Relaxed structures: Pmc21 AlGaN2(100) [wurtzite (11-20)] on Pm-3m LaAlO3(100)

2 cells of AlGaN2(100) on 4 of LaAlO3(100), with [011] along [010]; the film is strained by +4.9% and −1.8% in the plane and −0.4% along its normal. The learned potential PET-MAD placed the film on the substrate, for up to three pairs of terminations. DFT then relaxed up to 6 Å on each side of the interface, with the rest of the substrate held and the rest of the film rigid, and the same atoms of each slab alone.

The strained slab of Pmc21 AlGaN2(100) [wurtzite (11-20)] alone (24 Al, 24 Ga and 48 N atoms), relaxed in r2SCAN+rVV10:
96
Lattice="7.5497 0 0 0 7.5497 0 0 0 30.24" pbc="T T F"
N 5.896 1.469 6.545
N 1.425 2.165 6.545
N 2.121 5.244 6.545
N 5.2 5.94 6.545
Al 4.736 0.115 6.745
Al 0.07 1.005 6.746
Al 0.961 3.889 6.745
Al 3.845 4.78 6.746
Ga 2.631 2.043 8.04
Ga 5.774 2.675 8.04
Ga 6.406 5.818 8.04
Ga 2 6.45 8.04
N 3.455 0.299 8.09
N 4.03 3.499 8.09
N 7.23 4.074 8.09
N 0.255 7.274 8.09
Al 4.527 0.157 9.676
Al 0.113 0.796 9.677
N 5.916 1.521 9.656
N 1.478 2.185 9.656
Al 0.753 3.932 9.676
Al 3.888 4.571 9.677
N 2.142 5.296 9.656
N 5.252 5.96 9.656
N 3.463 0.303 11.226
Ga 2.629 2.061 11.22
Ga 5.794 2.674 11.219
N 4.033 3.505 11.227
N 7.238 4.078 11.226
Ga 6.404 5.836 11.22
Ga 2.019 6.449 11.219
N 0.258 7.28 11.227
Al 4.524 0.16 12.787
Al 0.114 0.79 12.788
N 5.923 1.521 12.787
N 1.472 2.183 12.787
Al 0.75 3.935 12.787
Al 3.889 4.565 12.788
N 2.148 5.296 12.787
N 5.247 5.958 12.787
N 3.461 0.304 14.351
Ga 2.625 2.056 14.352
Ga 5.788 2.676 14.352
N 4.024 3.501 14.353
N 7.236 4.079 14.351
Ga 6.4 5.831 14.352
Ga 2.013 6.451 14.352
N 0.25 7.276 14.353
Al 4.524 0.16 15.916
Al 0.114 0.79 15.917
N 5.923 1.521 15.916
N 1.472 2.183 15.916
Al 0.75 3.935 15.916
Al 3.889 4.565 15.917
N 2.148 5.296 15.916
N 5.247 5.958 15.916
N 3.461 0.304 17.481
Ga 2.625 2.056 17.481
Ga 5.788 2.676 17.481
N 4.024 3.501 17.482
N 7.236 4.079 17.481
Ga 6.4 5.831 17.481
Ga 2.013 6.451 17.481
N 0.25 7.276 17.482
Al 4.524 0.156 19.039
Al 0.109 0.793 19.039
N 5.913 1.513 19.041
N 1.463 2.183 19.041
Al 0.749 3.931 19.039
Al 3.883 4.568 19.039
N 2.138 5.288 19.041
N 5.238 5.958 19.041
N 3.469 0.292 20.605
Ga 2.628 2.051 20.584
Ga 5.78 2.676 20.584
N 4.019 3.514 20.605
N 7.243 4.066 20.605
Ga 6.403 5.826 20.584
Ga 2.005 6.45 20.584
N 0.244 7.289 20.605
Al 4.528 0.134 22.203
Al 0.088 0.799 22.202
N 5.902 1.505 22.183
N 1.458 2.174 22.185
Al 0.753 3.909 22.203
Al 3.863 4.574 22.202
N 2.128 5.28 22.183
N 5.233 5.948 22.185
Ga 2.845 2.026 23.517
Ga 5.753 2.892 23.515
Ga 6.62 5.801 23.517
Ga 1.978 6.667 23.515
N 3.405 0.268 23.681
N 3.996 3.455 23.681
N 7.18 4.043 23.681
N 0.221 7.23 23.681

The interface (44 Al, 24 Ga, 20 La, 48 N and 60 O atoms), relaxed in r2SCAN+rVV10:
196
Lattice="7.5497 0 0 0 7.5497 0 0 0 50.4" pbc="T T F"
Al 5.663 1.917 7.146
O 0.111 2.016 7.092
O 3.663 2.019 7.091
O 0.109 5.532 7.092
O 3.662 5.53 7.091
Al 5.663 5.633 7.146
O 5.662 7.549 7.104
O 5.663 3.774 7.192
Al 1.887 1.713 7.251
Al 1.886 5.838 7.252
O 1.888 0 7.381
La 3.849 0.001 8.973
La 7.475 0.002 8.972
O 5.661 1.831 8.988
O 1.887 2.134 8.996
La 3.841 3.777 8.967
La 7.483 3.776 8.967
O 1.887 5.41 8.995
O 5.661 5.715 8.988
O 5.661 3.774 10.846
O 1.886 7.548 10.761
Al 1.888 1.913 10.879
O 3.782 1.868 10.876
Al 5.662 1.879 10.897
O 7.543 1.874 10.877
Al 1.888 5.634 10.878
O 3.781 5.678 10.876
Al 5.662 5.668 10.897
O 7.543 5.672 10.876
O 5.666 7.549 10.906
O 1.892 3.774 11.012
La 0 0 12.759
La 3.775 0 12.759
O 1.887 1.887 12.759
O 5.662 1.887 12.759
La 0 3.775 12.759
La 3.775 3.775 12.759
O 1.887 5.662 12.759
O 5.662 5.662 12.759
O 1.887 0 14.646
O 5.662 0 14.646
O 0 1.887 14.646
Al 1.887 1.887 14.646
O 3.775 1.887 14.646
Al 5.662 1.887 14.646
O 1.887 3.775 14.646
O 5.662 3.775 14.646
O 0 5.662 14.646
Al 1.887 5.662 14.646
O 3.775 5.662 14.646
Al 5.662 5.662 14.646
La 0 0 16.534
La 3.775 0 16.534
O 1.887 1.887 16.534
O 5.662 1.887 16.534
La 0 3.775 16.534
La 3.775 3.775 16.534
O 1.887 5.662 16.534
O 5.662 5.662 16.534
O 1.887 0 18.421
O 5.662 0 18.421
O 0 1.887 18.421
Al 1.887 1.887 18.421
O 3.775 1.887 18.421
Al 5.662 1.887 18.421
O 1.887 3.775 18.421
O 5.662 3.775 18.421
O 0 5.662 18.421
Al 1.887 5.662 18.421
O 3.775 5.662 18.421
Al 5.662 5.662 18.421
La 3.781 0.003 20.3
La 7.54 0 20.306
O 5.644 1.869 20.339
O 1.908 1.979 20.308
La 0.006 3.772 20.315
La 3.769 3.77 20.326
O 1.865 5.597 20.311
O 5.683 5.657 20.301
O 1.873 0.044 21.975
O 3.804 5.693 22.135
O 0.003 1.91 22.224
Al 1.893 1.877 22.189
Al 5.662 1.886 22.248
O 5.636 3.758 22.235
Al 5.657 5.621 22.165
O 7.516 5.637 22.218
Al 1.888 5.696 22.176
O 5.7 7.527 22.232
O 3.779 1.87 22.302
O 1.927 3.764 22.282
O 1.926 6.031 23.961
La 0.012 7.492 24.03
La 3.783 7.481 24.014
La 0.06 3.715 24.105
La 3.65 3.812 24.169
O 1.831 1.649 24.341
O 5.736 1.735 24.387
O 5.538 5.599 24.446
O 1.788 4.171 25.431
Al 2.364 1.549 26.23
Al 1.725 5.805 26.248
N 7.543 6.573 26.218
N 2.976 7.287 26.236
Al 5.534 2.196 26.253
N 3.798 2.729 26.28
N 6.715 3.603 26.291
Al 6.122 5.36 26.266
N 5.661 1.039 27.727
N 1.244 1.685 27.719
N 5 5.461 27.747
Ga 7.419 0.222 27.754
Ga 0.444 3.471 27.752
Ga 3.591 3.995 27.767
Ga 4.172 7.211 27.754
N 1.867 4.86 27.892
Al 2.327 1.537 29.32
Al 5.49 2.143 29.312
N 3.743 2.86 29.339
N 6.822 3.552 29.332
Al 6.098 5.298 29.324
N 7.505 6.65 29.342
N 3.049 7.35 29.345
Al 1.709 5.944 29.382
Ga 7.375 0.272 30.896
N 5.619 1.1 30.889
N 1.27 1.676 30.884
Ga 0.433 3.435 30.893
Ga 3.604 4.038 30.892
N 1.846 4.869 30.923
N 5.044 5.449 30.888
Ga 4.216 7.212 30.897
Al 2.33 1.53 32.458
Al 5.469 2.161 32.459
N 3.729 2.891 32.458
N 6.827 3.554 32.458
Al 6.105 5.305 32.458
Al 1.694 5.935 32.459
N 7.504 6.666 32.458
N 3.052 7.328 32.458
Ga 7.368 0.271 34.023
N 5.605 1.096 34.024
N 1.267 1.674 34.023
Ga 0.431 3.426 34.023
Ga 3.593 4.046 34.023
N 1.83 4.871 34.024
N 5.041 5.449 34.023
Ga 4.206 7.201 34.023
Al 2.33 1.53 35.587
Al 5.469 2.161 35.588
N 3.729 2.891 35.588
N 6.827 3.554 35.588
Al 6.105 5.305 35.587
Al 1.694 5.935 35.588
N 7.504 6.666 35.588
N 3.052 7.328 35.588
Ga 7.368 0.271 37.153
N 5.605 1.096 37.153
N 1.267 1.674 37.152
Ga 0.431 3.426 37.152
Ga 3.593 4.046 37.153
N 1.83 4.871 37.153
N 5.041 5.449 37.152
Ga 4.206 7.201 37.152
Al 2.329 1.526 38.711
Al 5.464 2.163 38.711
N 3.718 2.883 38.712
N 6.818 3.554 38.713
Al 6.104 5.301 38.711
Al 1.689 5.938 38.711
N 7.493 6.658 38.712
N 3.043 7.329 38.713
Ga 7.361 0.271 40.255
N 5.599 1.11 40.277
N 1.274 1.662 40.277
Ga 0.433 3.421 40.255
Ga 3.586 4.046 40.255
N 1.825 4.885 40.277
N 5.049 5.437 40.277
Ga 4.208 7.196 40.255
Al 2.334 1.504 41.874
Al 5.443 2.17 41.873
N 3.708 2.875 41.855
N 6.814 3.544 41.856
Al 6.109 5.279 41.874
Al 1.669 5.944 41.873
N 7.483 6.65 41.855
N 3.039 7.319 41.856
Ga 7.333 0.488 43.186
Ga 0.651 3.396 43.188
Ga 3.558 4.263 43.186
Ga 4.426 7.171 43.188
N 5.576 1.051 43.353
N 1.21 1.639 43.352
N 1.802 4.825 43.353
N 4.985 5.413 43.352

The interface (44 Al, 24 Ga, 20 La, 48 N and 60 O atoms), relaxed in r2SCAN+rVV10:
196
Lattice="7.5497 0 0 0 7.5497 0 0 0 50.4" pbc="T T F"
O 5.663 3.775 6.548
La 3.934 3.773 7.842
La 7.397 3.777 7.84
O 1.887 1.883 7.854
O 1.878 5.673 7.855
O 5.656 1.515 8.003
O 5.662 6.032 8.004
La 3.807 -0.001 8.122
La 7.521 7.549 8.122
O 5.663 3.773 9.634
O 1.889 0 9.82
O 0 1.873 9.835
Al 1.887 1.929 9.785
O 3.774 1.874 9.838
Al 1.886 5.62 9.786
O 0 5.674 9.84
O 3.774 5.673 9.835
Al 5.662 1.863 9.864
O 1.887 3.775 9.92
Al 5.662 5.685 9.864
O 5.662 7.548 10.126
O 1.886 1.855 11.734
O 5.664 2.01 11.736
La 0.015 3.777 11.727
La 3.756 3.777 11.725
O 5.661 5.537 11.735
O 1.888 5.694 11.734
La 0.033 0.003 11.758
La 3.739 0.002 11.757
O 1.887 0 13.623
O 5.662 0 13.623
O 0 1.887 13.623
Al 1.887 1.887 13.623
O 3.775 1.887 13.623
Al 5.662 1.887 13.623
O 1.887 3.775 13.623
O 5.662 3.775 13.623
O 0 5.662 13.623
Al 1.887 5.662 13.623
O 3.775 5.662 13.623
Al 5.662 5.662 13.623
La 0 0 15.51
La 3.775 0 15.51
O 1.887 1.887 15.51
O 5.662 1.887 15.51
La 0 3.775 15.51
La 3.775 3.775 15.51
O 1.887 5.662 15.51
O 5.662 5.662 15.51
O 1.887 0 17.398
O 5.662 0 17.398
O 0 1.887 17.398
Al 1.887 1.887 17.398
O 3.775 1.887 17.398
Al 5.662 1.887 17.398
O 1.887 3.775 17.398
O 5.662 3.775 17.398
O 0 5.662 17.398
Al 1.887 5.662 17.398
O 3.775 5.662 17.398
Al 5.662 5.662 17.398
La 0 0 19.285
La 3.775 0 19.285
O 1.887 1.887 19.285
O 5.662 1.887 19.285
La 0 3.775 19.285
La 3.775 3.775 19.285
O 1.887 5.662 19.285
O 5.662 5.662 19.285
O 7.543 1.933 21.072
O 1.924 3.768 21.098
O 3.775 5.724 21.063
O 5.722 0.013 21.212
Al 1.853 1.903 21.175
Al 5.701 1.888 21.178
O 5.62 3.771 21.196
Al 1.918 5.643 21.168
O 7.547 5.619 21.244
Al 5.634 5.674 21.198
O 1.846 7.546 21.231
O 3.787 1.837 21.252
La 3.736 0.029 23.048
La 3.769 3.739 23.017
La 0.048 3.848 23.034
La 0.091 0.003 23.084
O 1.68 2.017 23.084
O 2.047 5.459 23.082
O 5.426 5.632 23.145
O 5.906 1.953 23.241
O 3.752 2.07 24.604
O 7.428 5.76 24.596
O 2.082 7.45 24.627
Al 1.902 1.892 25.01
Al 1.925 5.61 25.002
Al 5.617 5.813 25.049
Al 5.686 1.611 25.058
O 7.51 1.242 25.249
O 1.307 3.711 25.191
O 3.849 4.973 25.198
O 5.051 7.487 25.213
Ga 0.761 0.15 26.76
Ga 3.93 0.752 26.824
N 2.187 1.461 26.842
N 5.279 2.195 26.785
Ga 4.475 3.935 26.776
Ga 0.229 4.471 26.768
N 5.983 5.16 26.782
N 1.498 5.925 26.822
N 7.09 0.23 28.259
Al 6.413 1.989 28.267
Al 2.019 2.587 28.299
N 0.282 3.28 28.283
N 3.314 4.014 28.291
Al 2.623 5.763 28.283
Al 5.815 6.334 28.255
N 4.071 7.048 28.264
Ga 0.735 0.097 29.832
Ga 3.924 0.693 29.844
N 5.352 2.112 29.84
Ga 4.521 3.871 29.842
Ga 0.145 4.474 29.841
N 5.936 5.303 29.843
N 2.163 1.522 29.86
N 1.574 5.894 29.855
N 7.133 0.218 31.4
Al 6.417 1.965 31.4
Al 2.011 2.592 31.409
N 0.265 3.314 31.402
N 3.36 3.992 31.402
Al 2.642 5.74 31.405
Al 5.787 6.367 31.402
N 4.043 7.087 31.402
Ga 0.75 0.086 32.965
Ga 3.912 0.706 32.966
N 2.149 1.531 32.966
N 5.36 2.109 32.965
Ga 4.525 3.861 32.965
Ga 0.137 4.481 32.966
N 5.924 5.306 32.966
N 1.585 5.884 32.965
N 7.146 0.213 34.53
Al 6.424 1.965 34.529
Al 2.013 2.595 34.531
N 0.273 3.326 34.53
N 3.371 3.988 34.53
Al 2.649 5.739 34.529
Al 5.788 6.37 34.531
N 4.048 7.101 34.53
Ga 0.75 0.086 36.095
Ga 3.912 0.706 36.095
N 2.149 1.531 36.095
N 5.36 2.109 36.094
Ga 4.525 3.861 36.095
Ga 0.137 4.481 36.095
N 5.924 5.306 36.095
N 1.585 5.884 36.094
N 7.146 0.213 37.659
Al 6.424 1.965 37.659
Al 2.013 2.595 37.66
N 0.273 3.326 37.659
N 3.371 3.988 37.659
Al 2.649 5.739 37.659
Al 5.788 6.37 37.66
N 4.048 7.101 37.659
Ga 0.754 0.089 39.222
Ga 3.916 0.705 39.222
N 2.155 1.533 39.219
N 5.361 2.106 39.219
Ga 4.529 3.864 39.222
Ga 0.141 4.48 39.222
N 5.93 5.308 39.219
N 1.586 5.881 39.219
N 7.15 0.214 40.786
Al 6.429 1.962 40.763
Al 2.014 2.601 40.764
N 0.267 3.326 40.785
N 3.376 3.989 40.786
Al 2.654 5.737 40.763
Al 5.788 6.376 40.764
N 4.041 7.101 40.785
N 5.349 2.106 42.35
N 1.574 5.881 42.35
Ga 0.753 0.073 42.4
Ga 3.899 0.704 42.398
N 2.156 1.523 42.351
Ga 4.528 3.848 42.4
Ga 0.124 4.478 42.398
N 5.931 5.298 42.351
Al 6.631 1.918 43.685
Al 1.967 2.805 43.687
Al 2.857 5.692 43.685
Al 5.742 6.58 43.687
N 7.092 0.192 43.888
N 0.244 3.268 43.887
N 3.317 3.967 43.888
N 4.019 7.042 43.887

The strained slab of Pmc21 AlGaN2(100) [wurtzite (11-20)] alone (24 Al, 24 Ga and 48 N atoms), relaxed in r2SCAN+rVV10:
96
Lattice="7.5497 0 0 0 7.5497 0 0 0 30.24" pbc="T T F"
N 2.12 1.479 6.553
N 5.294 2.079 6.553
N 5.895 5.253 6.553
N 1.52 5.854 6.553
Ga 0.956 0.059 6.711
Ga 3.875 0.915 6.711
Ga 4.731 3.834 6.711
Ga 0.1 4.69 6.711
Al 6.416 1.942 8.029
Al 1.983 2.6 8.029
Al 2.641 5.717 8.029
Al 5.757 6.375 8.029
N 7.121 0.205 8.052
N 0.246 3.305 8.052
N 3.346 3.98 8.052
N 4.021 7.08 8.052
Ga 0.747 0.085 9.645
Ga 3.901 0.706 9.645
N 2.141 1.544 9.636
N 5.36 2.1 9.636
Ga 4.521 3.859 9.645
Ga 0.126 4.481 9.645
N 5.915 5.319 9.636
N 1.585 5.875 9.636
N 7.131 0.213 11.198
Al 6.413 1.961 11.194
Al 2.001 2.596 11.195
N 0.255 3.317 11.198
N 3.356 3.988 11.198
Al 2.639 5.736 11.194
Al 5.776 6.371 11.195
N 4.03 7.092 11.198
Ga 0.744 0.087 12.759
Ga 3.906 0.707 12.759
N 2.143 1.532 12.76
N 5.354 2.11 12.758
Ga 4.519 3.862 12.759
Ga 0.131 4.482 12.759
N 5.918 5.307 12.76
N 1.579 5.885 12.758
N 7.14 0.214 14.323
Al 6.418 1.966 14.323
Al 2.007 2.596 14.324
N 0.267 3.327 14.323
N 3.365 3.989 14.323
Al 2.643 5.74 14.323
Al 5.782 6.371 14.324
N 4.042 7.102 14.323
Ga 0.744 0.087 15.888
Ga 3.906 0.707 15.888
N 2.143 1.532 15.889
N 5.354 2.11 15.888
Ga 4.519 3.862 15.888
Ga 0.131 4.482 15.888
N 5.918 5.307 15.889
N 1.579 5.885 15.888
N 7.14 0.214 17.453
Al 6.418 1.966 17.452
Al 2.007 2.596 17.453
N 0.267 3.327 17.453
N 3.365 3.989 17.453
Al 2.643 5.74 17.452
Al 5.782 6.371 17.453
N 4.042 7.102 17.453
Ga 0.748 0.09 19.016
Ga 3.91 0.706 19.016
N 2.149 1.534 19.013
N 5.354 2.107 19.012
Ga 4.523 3.865 19.016
Ga 0.135 4.481 19.016
N 5.924 5.309 19.013
N 1.58 5.882 19.012
N 7.144 0.215 20.58
Al 6.423 1.963 20.556
Al 2.008 2.602 20.557
N 0.261 3.327 20.579
N 3.369 3.99 20.58
Al 2.648 5.738 20.556
Al 5.782 6.377 20.557
N 4.035 7.102 20.579
N 2.15 1.524 22.145
N 5.343 2.107 22.143
N 5.925 5.298 22.145
N 1.568 5.882 22.143
Ga 0.747 0.074 22.193
Ga 3.893 0.705 22.192
Ga 4.522 3.849 22.193
Ga 0.118 4.479 22.192
Al 6.625 1.919 23.479
Al 1.961 2.806 23.48
Al 2.85 5.693 23.479
Al 5.736 6.581 23.48
N 7.086 0.193 23.682
N 0.238 3.269 23.681
N 3.311 3.968 23.682
N 4.013 7.043 23.681
